Relaxed structures: P3221 SiO2(10-10) on R3m InGaZnO4(11-20)

4 cells of SiO2(10-10) on 2 of InGaZnO4(11-20), with [1-210] along [2-201]; the film is strained by −2.7% and −3.7% in the plane and +1.7% along its normal. The learned potential PET-MAD placed the film on the substrate, for up to three pairs of terminations. DFT then relaxed up to 6 Å on each side of the interface, with the rest of the substrate held and the rest of the film rigid, and the same atoms of each slab alone.

The interface (22 Ga, 22 In, 208 O, 60 Si and 22 Zn atoms), relaxed in r2SCAN+rVV10:
334
Lattice="-3.822 8.5737 0 -11.4659 0 0 0 0 53.76" pbc="T T F"
O -13.31 4.18 6.965
O -7.577 4.18 6.965
O -13.363 7.833 6.995
O -7.63 7.833 6.995
O -11.153 2.14 7.075
O -5.42 2.14 7.075
O -9.683 5.733 7.108
O -3.95 5.733 7.108
In -9.531 3.436 7.223
In -3.798 3.436 7.223
Ga -13.57 6.018 7.237
Ga -7.837 6.018 7.237
Zn -11.1 0.28 7.334
Zn -5.367 0.28 7.334
O -8.553 2 8.636
O -2.82 2 8.636
In -12.398 3.05 8.636
In -6.665 3.05 8.636
O -10.439 8.067 8.604
O -4.706 8.067 8.604
Zn -12.371 8.566 8.617
Zn -6.638 8.566 8.617
Ga -10.542 6.088 8.717
Ga -4.809 6.088 8.717
O -12.428 6.097 8.78
O -6.695 6.097 8.78
O -10.586 4.138 8.949
O -4.853 4.138 8.949
O -13.33 8.072 10.329
O -7.597 8.072 10.329
O -11.488 1.94 10.366
O -5.755 1.94 10.366
In -9.554 2.963 10.392
In -3.821 2.963 10.392
O -7.678 4.095 10.359
O -1.945 4.095 10.359
Ga -13.383 6.053 10.397
Ga -7.65 6.053 10.397
O -9.55 6.177 10.374
O -3.817 6.177 10.374
Zn -15.267 8.552 10.386
Zn -9.534 8.552 10.386
Zn -8.599 0.006 12.022
Zn -2.866 0.006 12.022
O -8.599 1.974 12.022
O -2.866 1.974 12.022
In -12.421 3.033 12.022
In -6.688 3.033 12.022
O -10.51 4.107 12.022
O -4.777 4.107 12.022
O -12.421 6.074 12.022
Ga -10.51 6.055 12.022
O -6.688 6.074 12.022
Ga -4.777 6.055 12.022
O -10.51 8.024 12.022
O -4.777 8.024 12.022
Zn -11.466 0.006 13.677
Zn -5.733 0.006 13.677
O -11.466 1.974 13.677
O -5.733 1.974 13.677
In -9.555 3.033 13.677
In -3.822 3.033 13.677
O -7.644 4.107 13.677
O -1.911 4.107 13.677
Ga -13.377 6.055 13.677
O -9.555 6.074 13.677
Ga -7.644 6.055 13.677
O -3.822 6.074 13.677
O -13.377 8.024 13.677
O -7.644 8.024 13.677
Zn -8.599 0.006 15.332
Zn -2.866 0.006 15.332
O -8.599 1.974 15.332
O -2.866 1.974 15.332
In -12.421 3.033 15.332
In -6.688 3.033 15.332
O -10.51 4.107 15.332
O -4.777 4.107 15.332
O -12.421 6.074 15.332
Ga -10.51 6.055 15.332
O -6.688 6.074 15.332
Ga -4.777 6.055 15.332
O -10.51 8.024 15.332
O -4.777 8.024 15.332
Zn -11.466 0.006 16.987
Zn -5.733 0.006 16.987
O -11.466 1.974 16.987
O -5.733 1.974 16.987
In -9.555 3.033 16.987
In -3.822 3.033 16.987
O -7.644 4.107 16.987
O -1.911 4.107 16.987
Ga -13.377 6.055 16.987
O -9.555 6.074 16.987
Ga -7.644 6.055 16.987
O -3.822 6.074 16.987
O -13.377 8.024 16.987
O -7.644 8.024 16.987
Zn -8.599 0.006 18.642
Zn -2.866 0.006 18.642
O -8.599 1.974 18.642
O -2.866 1.974 18.642
In -12.421 3.033 18.642
In -6.688 3.033 18.642
O -10.51 4.107 18.642
O -4.777 4.107 18.642
O -12.421 6.074 18.642
Ga -10.51 6.055 18.642
O -6.688 6.074 18.642
Ga -4.777 6.055 18.642
O -10.51 8.024 18.642
O -4.777 8.024 18.642
Zn -5.673 0.008 20.234
Zn -11.448 0.052 20.238
O -11.445 1.991 20.22
O -3.785 5.915 20.241
O -9.518 6.09 20.247
O -5.658 1.98 20.282
In -9.544 3.055 20.278
In -3.792 3.129 20.324
O -7.623 4.077 20.304
Ga -7.606 6.03 20.319
O -13.418 7.981 20.261
O -7.602 8.026 20.34
O -13.29 4.11 20.412
Ga -13.347 6.042 20.384
Zn -2.688 0.144 21.779
O -8.56 1.817 21.811
O -4.809 7.944 21.78
Zn -12.307 8.473 21.768
In -6.638 2.893 21.931
O -6.527 6.02 21.889
Ga -10.422 6.062 21.945
O -10.433 8.22 21.906
O -2.841 2.045 21.997
In -12.345 2.994 21.981
O -10.477 4.125 21.976
Ga -4.631 5.914 21.954
O -12.296 6.26 22.026
O -4.733 3.948 22.109
O -11.327 1.704 23.146
O -3.251 6.304 23.071
O -9.068 6.452 23.095
Zn -15.146 8.385 23.274
O -7.697 3.809 23.405
Ga -7.496 5.594 23.416
In -9.567 2.753 23.45
Zn -9.411 8.304 23.55
In -3.73 2.814 23.84
Ga -13.12 6.087 23.974
O -5.6 1.725 24.149
O -12.884 4.177 24.397
O -13.607 8.257 24.49
O -2.876 1.009 24.598
O -11.49 6.5 24.739
O -7.091 6.53 24.888
O -4.498 4.304 24.996
O -9.681 2.892 25.405
O -9.774 8.308 25.528
O -4.587 8.164 25.625
Si -5.965 1.372 25.745
Si -1.857 0.82 25.839
O -2.802 6.233 25.804
Si -14.449 7.882 25.826
O -12.311 2.075 25.897
Si -12.612 3.639 25.971
Si -10.617 6.947 25.995
O -7.462 4.255 26.145
O -7.452 1.715 26.227
Si -3.714 4.907 26.245
Si -7.787 5.839 26.161
O -9.397 5.943 26.296
Si -8.446 2.994 26.393
O -2.58 3.85 26.731
O -4.905 1.829 26.876
O -11.498 4.235 27.001
O -13.829 8.439 27.202
O -2.592 0.733 27.295
O -11.394 7.385 27.328
O -7.088 6.459 27.45
O -4.615 5.42 27.462
O -9.13 3.106 27.856
Si -3.922 1.259 28.07
Si -10.658 3.532 28.22
Si -12.705 7.787 28.183
Si -5.976 5.671 28.283
O -4.659 0.002 28.773
O -11.387 2.202 28.79
O -6.487 4.243 28.811
O -13.27 6.412 28.795
O -3.663 2.353 29.252
O -8.541 0.264 29.353
O -10.528 4.616 29.413
O -5.741 6.698 29.478
O -6.643 1.941 29.996
O -1.879 4.094 30.005
O -8.558 6.237 29.997
O -3.794 8.387 29.968
Si -11.591 1.407 30.177
Si -6.81 3.522 30.202
Si -13.498 5.675 30.2
Si -8.716 7.827 30.181
Si -7.481 0.664 30.513
Si -2.703 2.807 30.513
Si -9.392 4.951 30.513
Si -4.614 7.094 30.513
O -1.621 1.64 30.718
O -8.309 3.783 30.718
O -3.532 5.927 30.718
O -10.22 8.07 30.718
O -10.564 1.927 31.314
O -5.787 4.07 31.314
O -12.475 6.214 31.314
O -7.697 8.357 31.314
O -8.204 0.944 31.92
O -3.427 3.087 31.92
O -10.115 5.23 31.92
O -5.338 7.374 31.92
Si -9.663 1.318 32.5
Si -4.886 3.461 32.5
Si -11.574 5.605 32.5
Si -6.797 7.748 32.5
O -5.569 2.118 33.076
O -12.258 4.262 33.076
O -7.481 6.405 33.076
O -14.169 8.548 33.076
O -2.834 0.254 33.687
O -9.523 2.397 33.687
O -4.745 4.54 33.687
O -11.434 6.684 33.687
O -0.93 1.948 34.273
O -7.618 4.092 34.273
O -2.841 6.235 34.273
O -9.529 8.379 34.273
Si -5.852 1.39 34.481
Si -12.541 3.534 34.481
Si -7.763 5.677 34.481
Si -14.452 7.82 34.481
Si -1.748 0.664 34.807
Si -8.436 2.807 34.807
Si -3.659 4.951 34.807
Si -10.347 7.094 34.807
O -7.354 1.64 35.012
O -2.576 3.783 35.012
O -9.265 5.927 35.012
O -4.487 8.07 35.012
O -4.831 1.927 35.608
O -11.52 4.07 35.608
O -6.742 6.214 35.608
O -13.43 8.357 35.608
O -2.471 0.944 36.214
O -9.16 3.087 36.214
O -4.382 5.23 36.214
O -11.071 7.374 36.214
Si -3.93 1.318 36.794
Si -10.619 3.461 36.794
Si -5.841 5.605 36.794
Si -12.53 7.748 36.794
O -11.302 2.118 37.37
O -6.525 4.262 37.37
O -13.213 6.405 37.37
O -8.436 8.548 37.37
O -8.568 0.254 37.981
O -3.79 2.397 37.981
O -10.479 4.54 37.981
O -5.701 6.684 37.981
O -6.663 1.948 38.567
O -1.885 4.092 38.567
O -8.574 6.235 38.567
O -3.796 8.379 38.567
Si -11.585 1.39 38.775
Si -6.808 3.534 38.775
Si -13.496 5.677 38.775
Si -8.719 7.82 38.775
Si -7.481 0.664 39.101
Si -2.703 2.807 39.101
Si -9.392 4.951 39.101
Si -4.614 7.094 39.101
O -1.621 1.64 39.306
O -8.309 3.783 39.306
O -3.532 5.927 39.306
O -10.22 8.07 39.306
O -10.564 1.927 39.902
O -5.787 4.07 39.902
O -12.475 6.214 39.902
O -7.697 8.357 39.902
O -8.2 0.942 40.512
O -3.422 3.085 40.512
O -10.111 5.229 40.512
O -5.333 7.372 40.512
Si -9.655 1.331 41.086
Si -4.878 3.475 41.086
Si -11.566 5.618 41.086
Si -6.788 7.761 41.086
O -5.574 2.14 41.678
O -12.263 4.283 41.678
O -7.485 6.427 41.678
O -14.174 8.57 41.678
O -2.804 0.282 42.261
O -9.492 2.426 42.261
O -4.715 4.569 42.261
O -11.403 6.713 42.261
O -0.886 1.966 42.932
O -7.574 4.109 42.932
O -2.797 6.253 42.932
O -9.485 8.396 42.932
Si -5.832 1.415 43.087
Si -12.521 3.559 43.087
Si -7.743 5.702 43.087
Si -14.432 7.846 43.087
Si -1.734 0.672 43.401
Si -8.422 2.815 43.401
Si -3.644 4.959 43.401
Si -10.333 7.102 43.401
O -7.337 1.649 43.627
O -2.56 3.793 43.627
O -9.248 5.936 43.627
O -4.471 8.08 43.627
O -4.774 1.974 44.18
O -11.463 4.117 44.18
O -6.685 6.261 44.18
O -13.374 8.404 44.18
O -2.485 0.929 44.808
O -9.173 3.073 44.808
O -4.395 5.216 44.808
O -11.084 7.36 44.808
Si -3.921 1.338 45.401
Si -10.609 3.482 45.401
Si -5.832 5.625 45.401
Si -12.52 7.769 45.401
O -4.435 1.091 46.791
O -11.123 3.235 46.791
O -6.346 5.378 46.791
O -13.034 7.521 46.791

The strained slab of P3221 SiO2(10-10) alone (120 O and 60 Si atoms), relaxed in r2SCAN+rVV10:
180
Lattice="-3.822 8.5737 0 -11.4659 0 0 0 0 35.84" pbc="T T F"
O -4.571 4.955 6.965
O -4.02 1.387 7.34
O -1.914 3.283 7.402
O -8.499 4.037 7.385
O -11.705 5.795 7.351
O -3.475 7.468 7.403
O -9.851 1.508 7.6
O -9.86 8.126 7.572
O -7.11 1.863 7.659
O -1.058 0.964 7.902
Si -5.595 1.115 7.926
Si -8.586 2.47 7.874
Si -2.473 1.841 7.958
Si -3.904 5.916 7.955
Si -11.027 0.329 8.1
Si -12.702 4.633 8.072
Si -10.819 6.919 8.189
O -2.448 5.471 8.642
Si -8.575 4.91 8.775
O -9.758 5.951 8.958
O -11.722 3.996 9.224
O -11.757 7.71 9.234
O -7.301 5.683 9.324
O -4.732 6.083 9.408
O -5.434 1.613 9.464
O -9.124 3.378 9.548
O -10.39 0.034 9.586
O -2.792 1.692 9.553
Si -10.693 3.512 10.323
Si -5.974 5.68 10.307
Si -12.944 7.921 10.32
Si -4.136 1.429 10.417
O -11.201 2.138 10.956
O -6.263 4.205 10.96
O -13.23 6.492 10.995
O -8.211 8.498 10.967
O -8.572 0.33 11.499
O -10.458 4.576 11.5
O -5.797 6.678 11.601
O -3.928 2.425 11.666
O -1.885 4.087 12.104
O -8.575 6.222 12.127
O -3.793 8.377 12.143
O -6.653 1.94 12.152
Si -11.578 1.389 12.339
Si -6.775 3.53 12.33
Si -13.501 5.68 12.338
Si -8.698 7.811 12.338
Si -7.482 0.658 12.662
Si -2.704 2.802 12.662
Si -9.393 4.945 12.662
Si -4.615 7.089 12.662
O -1.622 1.634 12.868
O -8.311 3.778 12.868
O -3.533 5.921 12.868
O -10.222 8.065 12.868
O -10.566 1.922 13.463
O -5.788 4.065 13.463
O -12.476 6.208 13.463
O -7.699 8.352 13.463
O -8.206 0.938 14.07
O -3.428 3.082 14.07
O -10.117 5.225 14.07
O -5.339 7.368 14.07
Si -9.665 1.312 14.65
Si -4.887 3.456 14.65
Si -11.576 5.599 14.65
Si -6.798 7.743 14.65
O -5.571 2.113 15.226
O -12.259 4.256 15.226
O -7.482 6.4 15.226
O -14.17 8.543 15.226
O -2.836 0.248 15.836
O -9.524 2.392 15.836
O -4.747 4.535 15.836
O -11.435 6.678 15.836
O -0.931 1.943 16.423
O -7.62 4.086 16.423
O -2.842 6.23 16.423
O -9.531 8.373 16.423
Si -5.854 1.385 16.631
Si -12.542 3.528 16.631
Si -7.765 5.671 16.631
Si -14.453 7.815 16.631
Si -1.749 0.658 16.956
Si -8.438 2.802 16.956
Si -3.66 4.945 16.956
Si -10.348 7.089 16.956
O -7.355 1.634 17.162
O -2.578 3.778 17.162
O -9.266 5.921 17.162
O -4.489 8.065 17.162
O -4.833 1.922 17.758
O -11.521 4.065 17.758
O -6.744 6.208 17.758
O -13.432 8.352 17.758
O -2.473 0.938 18.364
O -9.161 3.082 18.364
O -4.384 5.225 18.364
O -11.072 7.368 18.364
Si -3.932 1.312 18.944
Si -10.62 3.456 18.944
Si -5.843 5.599 18.944
Si -12.531 7.743 18.944
O -11.304 2.113 19.52
O -6.527 4.256 19.52
O -13.215 6.4 19.52
O -8.437 8.543 19.52
O -8.569 0.248 20.13
O -3.792 2.392 20.13
O -10.48 4.535 20.13
O -5.702 6.678 20.13
O -6.664 1.943 20.717
O -1.887 4.086 20.717
O -8.575 6.23 20.717
O -3.798 8.373 20.717
Si -11.587 1.385 20.925
Si -6.809 3.528 20.925
Si -13.498 5.671 20.925
Si -8.72 7.815 20.925
Si -7.482 0.658 21.25
Si -2.704 2.802 21.25
Si -9.393 4.945 21.25
Si -4.615 7.089 21.25
O -1.622 1.634 21.456
O -8.311 3.778 21.456
O -3.533 5.921 21.456
O -10.222 8.065 21.456
O -10.566 1.922 22.052
O -5.788 4.065 22.052
O -12.476 6.208 22.052
O -7.699 8.352 22.052
O -8.201 0.936 22.661
O -3.424 3.08 22.661
O -10.112 5.223 22.661
O -5.335 7.367 22.661
Si -9.656 1.326 23.235
Si -4.879 3.469 23.235
Si -11.567 5.613 23.235
Si -6.79 7.756 23.235
O -5.576 2.135 23.828
O -12.264 4.278 23.828
O -7.487 6.421 23.828
O -14.175 8.565 23.828
O -2.806 0.277 24.41
O -9.494 2.42 24.41
O -4.717 4.564 24.41
O -11.405 6.707 24.41
O -0.887 1.96 25.082
O -7.576 4.104 25.082
O -2.798 6.247 25.082
O -9.487 8.391 25.082
Si -5.834 1.41 25.236
Si -12.522 3.554 25.236
Si -7.745 5.697 25.236
Si -14.433 7.84 25.236
Si -1.735 0.667 25.551
Si -8.424 2.81 25.551
Si -3.646 4.953 25.551
Si -10.334 7.097 25.551
O -7.339 1.644 25.777
O -2.561 3.787 25.777
O -9.25 5.931 25.777
O -4.472 8.074 25.777
O -4.776 1.968 26.33
O -11.464 4.112 26.33
O -6.687 6.255 26.33
O -13.375 8.399 26.33
O -2.486 0.924 26.958
O -9.174 3.067 26.958
O -4.397 5.211 26.958
O -11.085 7.354 26.958
Si -3.922 1.333 27.55
Si -10.611 3.476 27.55
Si -5.833 5.62 27.55
Si -12.522 7.763 27.55
O -4.436 1.086 28.94
O -11.125 3.229 28.94
O -6.348 5.373 28.94
O -13.036 7.516 28.94

The strained slab of P3221 SiO2(10-10) alone (120 O and 60 Si atoms), relaxed in r2SCAN+rVV10:
180
Lattice="-3.822 8.5737 0 -11.4659 0 0 0 0 35.84" pbc="T T F"
O -11.064 0.634 7.514
O -6.193 2.801 7.473
O -13.003 4.917 7.527
O -8.155 7.101 7.503
Si -10.292 0.19 8.723
Si -5.468 2.333 8.701
Si -12.215 4.479 8.729
Si -7.407 6.627 8.714
O -5.342 0.836 9.293
O -12.04 2.978 9.303
O -7.261 5.126 9.293
O -13.945 7.266 9.304
O -9.369 1.137 9.664
O -4.576 3.271 9.678
O -11.275 5.42 9.659
O -6.49 7.565 9.668
O -0.652 0.539 10.389
O -7.353 2.688 10.375
O -2.558 4.826 10.391
O -9.258 6.974 10.378
Si -12.373 2.137 10.618
Si -7.6 4.284 10.609
Si -14.286 6.424 10.616
Si -9.51 8.571 10.608
Si -8.279 1.403 10.808
Si -3.493 3.541 10.823
Si -10.191 5.689 10.807
Si -5.409 7.828 10.816
O -7.252 0.172 10.989
O -2.468 2.31 11.013
O -9.162 4.462 10.999
O -4.384 6.595 10.999
O -4.761 0.497 11.831
O -11.441 2.641 11.834
O -6.665 4.782 11.827
O -13.361 6.93 11.838
O -8.992 1.694 12.223
O -4.212 3.842 12.232
O -10.909 5.986 12.218
O -6.13 8.126 12.225
Si -10.417 2.024 12.911
Si -5.643 4.168 12.91
Si -12.333 6.312 12.911
Si -7.557 8.456 12.909
O -11.036 0.654 13.498
O -6.26 2.798 13.498
O -12.947 4.94 13.498
O -8.172 7.085 13.498
O -3.526 0.937 14.108
O -10.215 3.08 14.108
O -5.437 5.224 14.108
O -12.126 7.367 14.108
O -6.399 0.488 14.694
O -1.622 2.631 14.694
O -8.31 4.775 14.694
O -3.533 6.918 14.694
Si -6.544 2.073 14.902
Si -13.233 4.217 14.902
Si -8.455 6.36 14.902
Si -15.144 8.504 14.902
Si -2.439 1.347 15.228
Si -9.128 3.49 15.228
Si -4.35 5.634 15.228
Si -11.039 7.777 15.228
O -1.357 0.179 15.434
O -8.046 2.323 15.434
O -3.268 4.466 15.434
O -9.957 6.61 15.434
O -10.3 0.467 16.029
O -5.523 2.61 16.029
O -12.211 4.754 16.029
O -7.434 6.897 16.029
O -3.163 1.627 16.636
O -9.852 3.77 16.636
O -5.074 5.914 16.636
O -11.763 8.057 16.636
Si -4.622 2.001 17.216
Si -11.311 4.144 17.216
Si -6.533 6.288 17.216
Si -13.222 8.431 17.216
O -5.306 0.658 17.792
O -11.994 2.801 17.792
O -7.217 4.945 17.792
O -13.905 7.088 17.792
O -9.259 0.937 18.402
O -4.482 3.08 18.402
O -11.17 5.224 18.402
O -6.393 7.367 18.402
O -0.666 0.488 18.989
O -7.355 2.631 18.989
O -2.577 4.775 18.989
O -9.266 6.918 18.989
Si -12.277 2.073 19.196
Si -7.5 4.217 19.196
Si -14.188 6.36 19.196
Si -9.411 8.504 19.196
Si -8.172 1.347 19.522
Si -3.395 3.49 19.522
Si -10.083 5.634 19.522
Si -5.306 7.777 19.522
O -7.09 0.179 19.728
O -2.313 2.323 19.728
O -9.001 4.466 19.728
O -4.224 6.61 19.728
O -4.567 0.467 20.323
O -11.256 2.61 20.323
O -6.479 4.754 20.323
O -13.167 6.897 20.323
O -8.896 1.627 20.93
O -4.119 3.77 20.93
O -10.807 5.914 20.93
O -6.03 8.057 20.93
Si -10.355 2.001 21.51
Si -5.578 4.144 21.51
Si -12.266 6.288 21.51
Si -7.489 8.431 21.51
O -11.039 0.658 22.086
O -6.261 2.801 22.086
O -12.95 4.945 22.086
O -8.172 7.088 22.086
O -3.526 0.937 22.696
O -10.215 3.08 22.696
O -5.437 5.224 22.696
O -12.126 7.367 22.696
O -6.399 0.488 23.283
O -1.622 2.631 23.283
O -8.31 4.775 23.283
O -3.533 6.918 23.283
Si -6.544 2.073 23.491
Si -13.233 4.217 23.491
Si -8.455 6.36 23.491
Si -15.144 8.504 23.491
Si -2.458 1.327 23.823
Si -9.147 3.471 23.823
Si -4.369 5.614 23.823
Si -11.058 7.758 23.823
O -1.348 0.181 24.041
O -8.037 2.324 24.041
O -3.259 4.468 24.041
O -9.948 6.611 24.041
O -10.264 0.581 24.553
O -5.487 2.724 24.553
O -12.175 4.867 24.553
O -7.398 7.011 24.553
O -3.3 1.43 25.193
O -9.989 3.573 25.193
O -5.211 5.717 25.193
O -11.9 7.86 25.193
Si -9.334 0.11 25.798
Si -4.557 2.254 25.798
Si -11.245 4.397 25.798
Si -6.468 6.54 25.798
O -8.61 1.204 26.726
O -5.706 1.398 26.667
O -3.833 3.347 26.726
O -12.395 3.542 26.667
O -10.521 5.491 26.726
O -7.617 5.685 26.667
O -5.744 7.634 26.726
O -14.306 7.829 26.667
Si -7.29 1.719 27.486
Si -2.513 3.862 27.486
Si -9.201 6.006 27.486
Si -4.424 8.149 27.486
O -0.709 1.14 27.556
O -7.398 3.283 27.556
O -2.62 5.427 27.556
O -9.309 7.57 27.556
Si -5.217 0.46 28.204
Si -11.905 2.603 28.204
Si -7.128 4.747 28.204
Si -13.816 6.89 28.204
O -3.818 0.876 28.63
O -10.506 3.02 28.63
O -5.729 5.163 28.63
O -12.417 7.307 28.63
O -6.696 0.953 28.766
O -1.918 3.096 28.766
O -8.607 5.239 28.766
O -3.829 7.383 28.766
